Relaxed point defects in MgZnSi2P4 (I-4)

Each is one defect in a periodic cell, named by the atoms that it adds and removes. Nearby atoms may have rearranged, and its site needn't be the most stable one. Unless it was free, the lattice is the bulk crystal's, which may come from another functional.

V in place of one Si atom (Mg6P24Si11VZn6, charge +1), loosely relaxed in r2SCAN:
48
Lattice="2.7623 -8.2868 -5.2173 2.7623 8.2868 -5.2173 8.2868 -2.7623 5.2173" pbc="T T T"
Zn 5.478 -2.758 -7.81
Zn 5.508 2.76 -7.796
P 4.172 -4.305 -6.572
P 6.879 -1.252 -6.591
P 4.187 1.194 -6.539
Mg 8.298 -2.825 -5.277
Si 5.517 -0.079 -5.253
Si 5.471 -5.508 -5.191
Si 11.034 0.007 -5.212
Mg 2.808 2.75 -5.148
Mg 8.242 2.75 -5.131
P 4.277 -6.852 -3.861
P 6.749 -4.208 -3.887
P 12.286 -4.182 -3.867
P 4.308 -1.375 -3.878
P 9.834 -1.382 -3.908
P 4.369 4.282 -3.853
P 6.685 1.205 -3.809
Zn 2.753 -0.042 -2.651
Si 5.517 -8.265 -2.613
Zn 8.267 -5.533 -2.586
Si 5.537 -2.794 -2.614
Si 11.048 -2.774 -2.606
Zn 8.365 -0.062 -2.583
V 5.546 2.772 -2.633
P 6.959 -1.571 -1.352
P 1.425 -1.525 -1.355
P 4.024 1.612 -1.408
P 7.065 3.938 -1.41
P 9.623 -9.465 -1.336
P 6.921 -7.056 -1.31
P 4.1 -3.988 -1.327
P 9.616 -3.982 -1.346
P 9.656 1.525 -1.326
Mg 5.539 0.047 -0.097
Mg 11.043 -11.033 -0.012
Mg 11.013 -5.542 0.005
Si 8.286 -2.775 0.002
Si 2.798 -2.694 -0.038
Si 8.335 2.74 0.031
P 4.003 -1.358 1.316
P 9.494 -1.431 1.347
P 7.051 1.44 1.329
P 9.49 -6.969 1.367
P 7.065 -4.089 1.36
Si 8.291 -5.524 2.609
Zn 5.557 -2.662 2.573
Si 8.271 0.007 2.588

V in place of one Si atom (Mg6P24Si11VZn6, charge -1, atomic moments summing to 1.7 μB), relaxed in r2SCAN:
48
Lattice="2.7623 -8.2868 -5.2173 2.7623 8.2868 -5.2173 8.2868 -2.7623 5.2173" pbc="T T T"
Zn 5.539 -2.787 -7.841
Si 8.285 -0.01 -7.827
Zn 5.495 2.766 -7.77
P 4.183 -4.311 -6.557
P 6.89 -1.273 -6.582
P 4.195 1.179 -6.521
Si 5.468 -5.564 -5.186
Mg 8.312 -2.818 -5.229
Mg 13.807 -2.76 -5.216
Si 5.574 -0.064 -5.237
Si 11.044 -0.001 -5.216
Mg 8.249 2.745 -5.192
Mg 2.797 2.777 -5.194
P 6.721 -4.211 -3.88
P 4.307 -1.354 -3.891
P 9.848 -1.362 -3.876
P 6.772 1.224 -3.898
P 4.313 4.271 -3.928
P 4.255 -6.863 -3.818
P 12.306 -4.193 -3.833
Zn 8.285 -5.53 -2.623
Si 5.518 -2.776 -2.621
Si 11.067 -2.773 -2.601
Zn 2.756 0.003 -2.627
Zn 8.321 -0.027 -2.621
V 5.529 2.752 -2.622
Si 11.031 2.767 -2.618
P 6.951 -1.559 -1.352
P 1.411 -1.512 -1.392
P 9.633 -9.479 -1.343
P 6.952 -7.067 -1.341
P 4.085 -3.955 -1.329
P 9.616 -3.978 -1.346
P 3.998 1.533 -1.317
P 9.637 1.54 -1.338
P 7.048 3.993 -1.326
Mg 5.521 0.038 -0.052
Mg 11.033 -5.536 0
Si 8.277 -2.763 -0.007
Si 2.739 -2.702 -0.033
Si 8.334 2.792 0.017
P 7.056 -4.088 1.333
P 3.994 -1.393 1.322
P 9.495 -1.415 1.324
P 7.083 1.441 1.321
P 9.492 -6.959 1.358
Zn 5.529 -2.723 2.621
Si 8.288 0.013 2.593

V in place of one Si atom (Mg6P24Si11VZn6, charge -3, atomic moments summing to 2.5 μB), relaxed in r2SCAN:
48
Lattice="2.7623 -8.2868 -5.2173 2.7623 8.2868 -5.2173 8.2868 -2.7623 5.2173" pbc="T T T"
Mg 5.526 0.006 -10.417
Zn 5.597 -2.82 -7.866
Zn 5.486 2.771 -7.756
P 4.193 -4.309 -6.553
P 6.911 -1.289 -6.596
P 4.199 1.164 -6.517
Si 5.472 -5.608 -5.198
Mg 8.324 -2.833 -5.236
Si 5.599 -0.078 -5.239
Mg 2.816 2.778 -5.203
Mg 8.215 2.75 -5.181
P 4.334 4.244 -3.962
P 6.713 -4.221 -3.894
P 4.301 -1.357 -3.891
P 9.849 -1.356 -3.871
P 6.74 1.233 -3.92
P 4.246 -6.853 -3.786
P 12.327 -4.203 -3.813
Zn 2.73 -0.007 -2.652
Zn 8.277 -0.016 -2.655
Si 5.532 -8.292 -2.613
Zn 8.284 -5.528 -2.636
Si 5.51 -2.79 -2.632
Si 11.076 -2.775 -2.607
V 5.535 2.758 -2.55
Si 11.01 2.77 -2.604
P 6.94 -1.558 -1.363
P 1.386 -1.499 -1.399
P 9.662 -9.464 -1.33
P 6.957 -7.054 -1.326
P 9.614 -3.975 -1.345
P 4.076 -3.937 -1.318
P 3.962 1.478 -1.33
P 9.615 1.521 -1.336
P 7.091 4.048 -1.316
Mg 5.513 0.054 -0.056
Si 8.295 -8.286 0.003
Mg 11.03 -5.543 0.001
Si 8.257 -2.763 -0.01
Si 2.707 -2.687 -0.019
Si 8.343 2.824 0.005
P 7.043 -4.084 1.342
P 4.009 -1.391 1.331
P 9.492 -1.414 1.31
P 7.093 1.456 1.318
P 9.488 -6.956 1.379
Zn 5.554 -2.713 2.628
Si 8.296 0.023 2.587

V in place of one Si atom (Mg6P24Si11VZn6, charge -2, atomic moments summing to 2.2 μB), relaxed in r2SCAN:
48
Lattice="2.7623 -8.2868 -5.2173 2.7623 8.2868 -5.2173 8.2868 -2.7623 5.2173" pbc="T T T"
Mg 5.521 0.002 -10.425
Zn 5.584 -2.81 -7.867
Si 8.292 -0.011 -7.82
Zn 5.49 2.77 -7.749
P 4.203 -4.304 -6.557
P 6.896 -1.281 -6.587
P 4.202 1.161 -6.511
Si 5.468 -5.598 -5.197
Mg 8.328 -2.82 -5.24
Si 5.593 -0.074 -5.218
Mg 8.211 2.747 -5.164
Mg 2.818 2.788 -5.199
P 6.713 -4.214 -3.896
P 4.298 -1.368 -3.894
P 9.855 -1.363 -3.873
P 6.737 1.243 -3.893
P 4.342 4.24 -3.939
P 4.248 -6.859 -3.796
P 12.319 -4.203 -3.82
Zn 2.721 -0.022 -2.658
Zn 8.286 -0.022 -2.661
Zn 8.286 -5.53 -2.636
Si 5.511 -2.782 -2.624
Si 11.078 -2.776 -2.603
Si 11.013 2.76 -2.606
V 5.526 2.755 -2.512
P 9.615 -3.979 -1.35
P 6.952 -1.559 -1.363
P 1.386 -1.515 -1.401
P 9.662 -9.45 -1.337
P 6.948 -7.05 -1.332
P 4.077 -3.937 -1.315
P 3.94 1.461 -1.335
P 9.614 1.517 -1.343
P 7.109 4.055 -1.34
Mg 5.513 0.041 -0.064
Si 8.283 -8.282 0
Mg 11.03 -5.547 -0.005
Si 8.274 -2.76 -0.012
Si 2.714 -2.69 -0.013
Si 8.341 2.813 0.002
P 7.058 -4.09 1.329
P 4.005 -1.384 1.327
P 9.49 -1.4 1.307
P 7.088 1.448 1.307
P 9.488 -6.958 1.368
Zn 5.566 -2.696 2.616
Si 8.3 0.035 2.588

V in place of one Si atom (Mg6P24Si11VZn6, atomic moments summing to 0.9 μB), relaxed in r2SCAN:
48
Lattice="2.7623 -8.2868 -5.2173 2.7623 8.2868 -5.2173 8.2868 -2.7623 5.2173" pbc="T T T"
Zn 5.51 -2.78 -7.825
Zn 5.496 2.764 -7.777
P 4.172 -4.308 -6.568
P 6.884 -1.261 -6.593
P 4.181 1.186 -6.527
Mg 8.303 -2.825 -5.267
Si 5.538 -0.079 -5.25
Si 5.462 -5.534 -5.189
Si 11.037 0.003 -5.213
Mg 8.244 2.749 -5.151
Mg 2.81 2.769 -5.154
P 6.733 -4.206 -3.888
P 12.298 -4.191 -3.851
P 4.305 -1.376 -3.888
P 9.836 -1.376 -3.897
P 6.713 1.216 -3.865
P 4.37 4.28 -3.89
P 4.258 -6.852 -3.836
Si 5.518 -8.273 -2.612
Zn 8.272 -5.532 -2.608
Si 5.531 -2.786 -2.617
Si 11.054 -2.777 -2.604
Zn 2.768 -0.022 -2.642
Zn 8.35 -0.032 -2.606
V 5.53 2.751 -2.629
P 6.958 -1.56 -1.357
P 1.425 -1.511 -1.373
P 7.046 3.944 -1.368
P 9.623 -9.476 -1.339
P 6.934 -7.057 -1.321
P 4.096 -3.97 -1.326
P 9.614 -3.985 -1.346
P 9.661 1.53 -1.329
P 4.014 1.579 -1.342
Mg 5.537 0.045 -0.077
Mg 11.044 -11.038 -0.004
Mg 11.018 -5.546 0.001
Si 8.283 -2.766 -0.006
Si 2.779 -2.688 -0.038
Si 8.338 2.761 0.021
P 7.064 -4.086 1.347
P 4.003 -1.363 1.32
P 9.497 -1.424 1.339
P 7.069 1.441 1.326
P 9.487 -6.964 1.366
Si 8.284 -5.516 2.608
Zn 5.534 -2.694 2.593
Si 8.276 0.007 2.59
